Relaxed structures from a DFT study of the 1/2⟨110⟩ 60° dislocation in Cu (Fm-3m)

They can include metastable forms and reference structures, such as a clean host or a free molecule. Learned potentials proposed many of the starting structures, and made any amorphous part.

A clean dipole's atoms and cell (Cu210), relaxed in PBEsol:
210
Lattice="38.3173 0 -0.6299 1.0818 24.7051 0.6224 0 0 2.5197" pbc="T T T"
Cu 17.986 1.061 -0.26
Cu 38.432 11.33 -0.288
Cu 26.971 0.816 -0.187
Cu 22.487 0.886 -0.237
Cu 23.98 2.89 -0.16
Cu 19.504 3.031 -0.184
Cu 37.019 9.201 -0.187
Cu 35.588 13.303 -0.186
Cu 31.468 0.845 -0.088
Cu 28.434 2.853 -0.106
Cu 25.473 4.91 -0.098
Cu 29.883 4.906 -0.058
Cu 21.041 5.012 -0.125
Cu 16.537 5.188 -0.13
Cu 22.621 7.021 -0.079
Cu 26.967 6.951 -0.057
Cu 35.641 7.081 -0.08
Cu 18.325 7.185 -0.093
Cu 32.734 9.08 -0.075
Cu 34.161 11.189 -0.126
Cu 31.327 13.212 -0.053
Cu 32.734 15.315 -0.067
Cu 35.969 0.96 -0.005
Cu 32.893 2.907 -0.04
Cu 37.369 3.04 0.017
Cu 34.291 4.984 -0.024
Cu 31.312 6.982 -0.048
Cu 28.44 9.018 -0.039
Cu 24.143 9.051 -0.039
Cu 19.874 9.201 -0.046
Cu 25.628 11.094 -0.01
Cu 29.894 11.108 -0.041
Cu 21.366 11.221 -0.005
Cu 22.837 13.239 0.031
Cu 27.086 13.158 0.009
Cu 28.514 15.253 0.029
Cu 24.302 15.261 0.067
Cu 20.086 15.458 0.079
Cu 25.755 17.313 0.114
Cu 29.888 17.379 0.076
Cu 21.628 17.472 0.126
Cu 2.974 9.363 0.228
Cu 28.213 19.435 0.164
Cu 23.554 19.481 0.16
Cu 25.092 21.469 0.236
Cu 32.792 19.485 0.269
Cu 29.651 21.472 0.296
Cu 26.579 23.491 0.335
Cu 22.071 23.604 0.3
Cu 1.608 7.246 0.386
Cu 31.103 23.506 0.435
Cu 34.216 21.523 0.485
Cu 37.381 19.588 0.591
Cu 38.751 21.668 0.634
Cu 35.636 23.587 0.581
Cu 2.165 1.124 0.697
Cu 0.421 5.121 0.676
Cu 6.695 1.219 0.835
Cu 3.579 3.196 0.772
Cu 11.223 1.244 0.948
Cu 24.729 0.835 1.042
Cu 20.24 0.966 1.01
Cu 15.731 1.153 0.989
Cu 8.143 3.252 0.979
Cu 4.998 5.238 0.984
Cu 37.723 13.377 0.978
Cu 36.232 17.459 0.952
Cu 29.217 0.821 1.118
Cu 21.747 2.949 1.085
Cu 26.207 2.859 1.123
Cu 17.247 3.127 1.07
Cu 12.704 3.273 1.052
Cu 23.262 4.949 1.146
Cu 18.804 5.095 1.129
Cu 9.576 5.29 1.123
Cu 14.227 5.272 1.133
Cu 37.791 7.155 1.126
Cu 34.878 9.132 1.141
Cu 36.297 11.251 1.062
Cu 34.863 15.353 1.099
Cu 33.718 0.891 1.219
Cu 30.663 2.869 1.189
Cu 35.126 2.966 1.247
Cu 27.68 4.896 1.181
Cu 32.086 4.936 1.219
Cu 24.792 6.973 1.192
Cu 29.141 6.956 1.21
Cu 33.479 7.024 1.204
Cu 20.461 7.093 1.172
Cu 7.96 7.344 1.229
Cu 16.223 7.292 1.167
Cu 12.107 7.418 1.181
Cu 26.291 9.019 1.224
Cu 30.587 9.041 1.209
Cu 22.003 9.114 1.217
Cu 17.758 9.306 1.214
Cu 13.543 9.487 1.229
Cu 27.762 11.086 1.239
Cu 32.027 11.143 1.185
Cu 29.206 13.179 1.244
Cu 33.454 13.25 1.151
Cu 38.224 1.042 1.287
Cu 36.505 5.047 1.258
Cu 9.333 9.468 1.273
Cu 23.494 11.141 1.254
Cu 19.244 11.321 1.256
Cu 15.003 11.516 1.263
Cu 10.756 11.571 1.29
Cu 24.962 13.175 1.283
Cu 20.717 13.336 1.295
Cu 16.474 13.537 1.297
Cu 7.944 13.615 1.342
Cu 12.209 13.644 1.305
Cu 26.41 15.229 1.312
Cu 22.195 15.349 1.335
Cu 30.619 15.288 1.251
Cu 17.966 15.558 1.338
Cu 9.394 15.709 1.334
Cu 13.691 15.693 1.33
Cu 31.991 17.401 1.273
Cu 6.515 17.739 1.341
Cu 10.858 17.782 1.347
Cu 3.524 19.731 1.311
Cu 7.934 19.819 1.345
Cu 4.916 21.81 1.324
Cu 1.834 23.749 1.288
Cu 5.107 9.408 1.383
Cu 6.513 11.509 1.36
Cu 3.676 13.527 1.437
Cu 5.1 15.638 1.378
Cu 27.809 17.338 1.362
Cu 23.703 17.366 1.382
Cu 2.19 17.631 1.384
Cu 19.515 17.575 1.384
Cu 15.207 17.727 1.368
Cu 25.889 19.429 1.418
Cu 21.258 19.571 1.423
Cu 16.77 19.74 1.415
Cu 12.343 19.829 1.385
Cu 9.376 21.876 1.388
Cu 13.83 21.854 1.446
Cu 6.335 23.877 1.364
Cu 3.734 7.317 1.469
Cu 2.249 11.409 1.506
Cu 0.818 15.508 1.504
Cu 30.506 19.46 1.451
Cu 22.818 21.538 1.486
Cu 27.369 21.453 1.515
Cu 18.301 21.727 1.474
Cu 19.816 23.699 1.549
Cu 10.835 23.916 1.467
Cu 15.318 23.864 1.525
Cu 0.837 9.285 1.606
Cu 31.933 21.496 1.631
Cu 24.326 23.528 1.573
Cu 28.837 23.489 1.633
Cu 35.097 19.523 1.701
Cu 36.491 21.585 1.841
Cu 33.373 23.534 1.774
Cu 37.895 23.665 1.884
Cu 4.425 1.186 2.015
Cu 1.308 3.123 1.951
Cu 2.691 5.193 2.055
Cu 38.362 17.552 2.081
Cu 8.963 1.239 2.163
Cu 13.477 1.219 2.234
Cu 5.861 3.229 2.151
Cu 37 15.421 2.239
Cu 14.979 3.219 2.324
Cu 10.425 3.275 2.287
Cu 7.288 5.264 2.346
Cu 11.89 5.306 2.394
Cu 14.157 7.39 2.432
Cu 34.107 17.407 2.397
Cu 10.047 7.381 2.456
Cu 15.65 9.412 2.478
Cu 11.436 9.499 2.506
Cu 17.125 11.426 2.518
Cu 12.878 11.567 2.532
Cu 1.306 19.665 2.544
Cu 5.853 7.329 2.57
Cu 7.225 9.435 2.575
Cu 8.636 11.543 2.577
Cu 18.598 13.442 2.557
Cu 5.811 13.577 2.64
Cu 10.076 13.641 2.578
Cu 14.344 13.608 2.559
Cu 15.834 15.639 2.594
Cu 7.246 15.681 2.608
Cu 11.542 15.716 2.588
Cu 4.349 17.693 2.613
Cu 17.37 17.662 2.638
Cu 8.685 17.77 2.6
Cu 13.034 17.768 2.617
Cu 5.731 19.783 2.588
Cu 10.137 19.835 2.624
Cu 2.68 21.746 2.556
Cu 7.147 21.854 2.613
Cu 4.086 23.823 2.581
Cu 4.384 11.469 2.681
Cu 2.957 15.582 2.688
Cu 19.001 19.662 2.681
Cu 14.552 19.797 2.662
Cu 20.553 21.633 2.74
Cu 16.061 21.803 2.723
Cu 11.603 21.877 2.681
Cu 8.587 23.906 2.678
Cu 1.54 13.46 2.775
Cu 17.564 23.792 2.799
Cu 13.077 23.905 2.762

A clean dipole's atoms and cell (Cu210), relaxed in PBEsol:
210
Lattice="38.3183 0 -0.6299 1.134 24.7042 0.6525 0 0 2.5197" pbc="T T T"
Cu 18.334 0.999 -0.263
Cu 27.314 0.826 -0.163
Cu 22.828 0.854 -0.233
Cu 24.313 2.873 -0.15
Cu 19.847 2.977 -0.185
Cu 37.305 9.262 -0.247
Cu 34.45 11.235 -0.171
Cu 31.815 0.881 -0.061
Cu 28.769 2.87 -0.087
Cu 25.796 4.905 -0.088
Cu 30.203 4.933 -0.05
Cu 21.373 4.971 -0.122
Cu 16.899 5.128 -0.136
Cu 22.925 6.991 -0.074
Cu 27.273 6.96 -0.054
Cu 31.614 7.017 -0.055
Cu 18.606 7.125 -0.093
Cu 35.934 7.134 -0.113
Cu 33.025 9.121 -0.102
Cu 30.179 11.14 -0.061
Cu 31.612 13.244 -0.086
Cu 36.317 1.021 0.005
Cu 33.229 2.953 -0.029
Cu 37.719 3.102 0.032
Cu 34.617 5.032 -0.019
Cu 24.436 9.033 -0.037
Cu 28.732 9.041 -0.046
Cu 20.155 9.144 -0.045
Cu 25.915 11.094 -0.015
Cu 21.649 11.168 -0.004
Cu 23.12 13.196 0.03
Cu 27.365 13.181 -0.003
Cu 28.784 15.288 0.01
Cu 30.158 17.403 0.042
Cu 24.574 15.241 0.064
Cu 20.359 15.384 0.083
Cu 25.984 17.339 0.116
Cu 21.878 17.398 0.132
Cu 24.014 19.445 0.169
Cu 28.641 19.461 0.195
Cu 1.885 7.306 0.28
Cu 25.508 21.462 0.265
Cu 22.471 23.553 0.327
Cu 33.226 19.513 0.411
Cu 30.071 21.496 0.366
Cu 26.981 23.496 0.381
Cu 31.516 23.53 0.515
Cu 34.631 21.567 0.581
Cu 36.039 23.645 0.632
Cu 2.514 1.173 0.717
Cu 0.775 5.178 0.726
Cu 37.769 19.646 0.658
Cu 39.143 21.727 0.673
Cu 3.944 3.226 0.835
Cu 7.05 1.235 0.867
Cu 38.015 13.44 0.914
Cu 36.525 17.531 0.852
Cu 20.584 0.913 1.009
Cu 16.079 1.095 0.985
Cu 11.57 1.233 0.953
Cu 8.508 3.268 1.002
Cu 5.372 5.26 1.048
Cu 36.586 11.309 1.004
Cu 35.16 15.403 1.014
Cu 25.069 0.827 1.055
Cu 22.084 2.911 1.089
Cu 26.541 2.861 1.139
Cu 17.599 3.065 1.067
Cu 13.065 3.244 1.051
Cu 19.147 5.04 1.128
Cu 14.616 5.222 1.125
Cu 9.957 5.303 1.125
Cu 38.075 7.219 1.063
Cu 35.167 9.182 1.099
Cu 33.745 13.29 1.102
Cu 29.565 0.843 1.151
Cu 34.064 0.943 1.235
Cu 30.998 2.901 1.205
Cu 23.588 4.926 1.152
Cu 28.001 4.909 1.192
Cu 32.407 4.975 1.224
Cu 20.758 7.046 1.175
Cu 25.098 6.962 1.197
Cu 29.445 6.981 1.21
Cu 33.778 7.068 1.188
Cu 16.483 7.223 1.163
Cu 8.219 7.365 1.199
Cu 12.341 7.41 1.17
Cu 26.584 9.024 1.222
Cu 22.291 9.073 1.219
Cu 30.879 9.074 1.194
Cu 18.032 9.238 1.212
Cu 13.813 9.446 1.219
Cu 28.047 11.109 1.228
Cu 32.314 11.18 1.154
Cu 29.486 13.211 1.223
Cu 30.896 15.313 1.217
Cu 32.272 17.407 1.183
Cu 35.468 3.021 1.257
Cu 36.841 5.102 1.273
Cu 5.384 9.43 1.333
Cu 9.6 9.489 1.251
Cu 23.782 11.112 1.253
Cu 19.523 11.254 1.256
Cu 6.795 11.533 1.33
Cu 15.284 11.461 1.26
Cu 11.036 11.573 1.277
Cu 25.245 13.167 1.278
Cu 20.997 13.27 1.296
Cu 16.757 13.477 1.3
Cu 8.234 13.634 1.326
Cu 12.5 13.625 1.303
Cu 22.467 15.287 1.336
Cu 26.679 15.255 1.303
Cu 18.248 15.493 1.345
Cu 9.699 15.718 1.334
Cu 13.991 15.662 1.338
Cu 6.841 17.763 1.347
Cu 3.882 19.771 1.334
Cu 2.23 23.805 1.325
Cu 4.009 7.335 1.357
Cu 2.537 11.456 1.447
Cu 3.968 13.566 1.397
Cu 5.404 15.671 1.36
Cu 23.932 17.328 1.386
Cu 28.058 17.379 1.354
Cu 19.796 17.507 1.394
Cu 2.506 17.679 1.366
Cu 15.527 17.688 1.383
Cu 11.188 17.777 1.36
Cu 26.344 19.44 1.433
Cu 21.684 19.51 1.432
Cu 17.145 19.692 1.429
Cu 8.288 19.833 1.367
Cu 12.702 19.812 1.406
Cu 5.294 21.844 1.355
Cu 9.751 21.88 1.421
Cu 6.729 23.9 1.412
Cu 1.122 9.346 1.531
Cu 1.115 15.566 1.45
Cu 30.926 19.483 1.518
Cu 23.231 21.49 1.507
Cu 18.695 21.666 1.491
Cu 14.208 21.824 1.47
Cu 15.709 23.82 1.549
Cu 11.224 23.912 1.505
Cu 27.789 21.475 1.56
Cu 24.724 23.505 1.607
Cu 20.216 23.636 1.573
Cu 32.354 21.518 1.734
Cu 29.246 23.508 1.697
Cu 35.521 19.571 1.843
Cu 33.78 23.574 1.846
Cu 0.256 1.104 1.928
Cu 36.894 21.648 1.899
Cu 38.296 23.728 1.924
Cu 1.665 3.181 1.984
Cu 38.667 17.614 2.034
Cu 4.78 1.214 2.05
Cu 9.314 1.245 2.18
Cu 13.823 1.181 2.232
Cu 6.227 3.247 2.199
Cu 3.074 5.232 2.166
Cu 38.72 11.391 2.168
Cu 37.295 15.488 2.164
Cu 15.337 3.162 2.32
Cu 10.789 3.278 2.294
Cu 35.88 13.358 2.269
Cu 34.396 17.442 2.258
Cu 7.657 5.282 2.365
Cu 12.289 5.292 2.387
Cu 14.397 7.332 2.424
Cu 10.29 7.406 2.44
Cu 33.023 15.344 2.392
Cu 6.121 7.339 2.507
Cu 15.92 9.346 2.473
Cu 7.495 9.456 2.543
Cu 11.705 9.498 2.491
Cu 17.403 11.358 2.517
Cu 13.161 11.539 2.526
Cu 4.67 11.501 2.637
Cu 8.915 11.562 2.557
Cu 18.877 13.372 2.559
Cu 6.102 13.605 2.614
Cu 10.366 13.647 2.57
Cu 14.632 13.566 2.561
Cu 16.126 15.588 2.602
Cu 7.551 15.703 2.601
Cu 11.847 15.706 2.594
Cu 4.671 17.728 2.61
Cu 13.361 17.745 2.632
Cu 9.013 17.782 2.611
Cu 1.673 19.715 2.578
Cu 6.085 19.811 2.608
Cu 10.493 19.834 2.647
Cu 3.063 21.794 2.588
Cu 7.523 21.873 2.647
Cu 4.479 23.865 2.622
Cu 3.259 9.401 2.674
Cu 1.832 13.512 2.72
Cu 3.258 15.626 2.654
Cu 17.676 17.607 2.65
Cu 19.396 19.604 2.693
Cu 14.917 19.764 2.68
Cu 16.446 21.756 2.743
Cu 11.978 21.865 2.71
Cu 8.979 23.915 2.724
Cu 20.959 21.569 2.757
Cu 17.96 23.732 2.821
Cu 13.465 23.882 2.792
